Relaxed structures from a DFT study of gaseous TaF5(OH2); name: aquapentafluorotantalum

They can include metastable forms and fragments. An ion may have rearranged or come apart. Learned potentials proposed many of the starting structures.

The neutral form of TaF5(OH2) (5 F, 2 H, 1 O and 1 Ta atoms, singlet), relaxed in ωB97X-D3(BJ):
9
pbc="F F F"
Ta 0.124 0.412 -0.655
F -1.363 1.282 0.114
F 1.523 -0.853 -0.676
F -1.047 -0.965 -1.219
F 0.255 1.209 -2.317
F 1.263 1.621 0.226
O -0.077 -0.608 1.364
H -0.962 -0.597 1.748
H 0.284 -1.5 1.416

The cation of TaF5(OH2) (5 F, 2 H, 1 O and 1 Ta atoms, charge +1, doublet), relaxed in ωB97X-D3(BJ):
9
pbc="F F F"
Ta -1.192 -0.873 -0.12
F -1.081 -0.259 1.599
F -2.672 -1.9 0.116
F -0.064 -2.211 -0.634
F 0.529 0.336 -0.363
F -1.875 0.228 -1.402
O 2.202 1.655 0.664
H 1.303 0.948 0.088
H 2.849 2.077 0.052

The anion of TaF5(OH2) (5 F, 2 H, 1 O and 1 Ta atoms, charge -1, doublet), relaxed in ωB97X-D3(BJ):
9
pbc="F F F"
Ta 0.286 0.374 -0.549
F -1.388 1.087 0.21
F 1.844 -0.753 -0.594
F -0.795 -1.311 -0.934
F 0.01 1.344 -2.203
F 1.495 1.851 -0.047
O -0.101 -0.82 1.47
H -0.843 -0.255 1.729
H -0.507 -1.516 0.918

The neutral form of TaF4(OH2) (4 F, 2 H, 1 O and 1 Ta atoms, doublet), relaxed in ωB97X-D3(BJ):
8
pbc="F F F"
Ta -0.783 -0.3 0.264
F 0.416 -1.666 -0.351
F -2.613 -0.539 0.631
F -1.142 0.608 -1.36
F -0.303 -0.234 2.079
O 1.282 0.679 -0.097
H 1.28 1.444 -0.682
H 1.862 0.008 -0.484

The cation of TaF4(OH2) (4 F, 2 H, 1 O and 1 Ta atoms, charge +1, singlet), relaxed in ωB97X-D3(BJ):
8
pbc="F F F"
Ta 0.561 0.494 -0.389
F -0.971 1.472 -0.594
F 1.384 0.689 1.22
F 1.64 1.52 -1.427
F 0.876 -1.104 -1.218
O -0.909 -0.803 0.639
H -1.746 -0.505 1.025
H -0.836 -1.763 0.743

The anion of TaF4(OH2) (4 F, 2 H, 1 O and 1 Ta atoms, charge -1, singlet), relaxed in ωB97X-D3(BJ):
8
pbc="F F F"
Ta -1.048 -0.687 0.524
F 0.868 -0.921 0.441
F -2.935 -0.4 0.575
F -0.819 0.946 -0.483
F -1.213 -2.309 1.516
O 2.032 1.331 -1.015
H 1.088 1.533 -1.043
H 2.028 0.504 -0.515
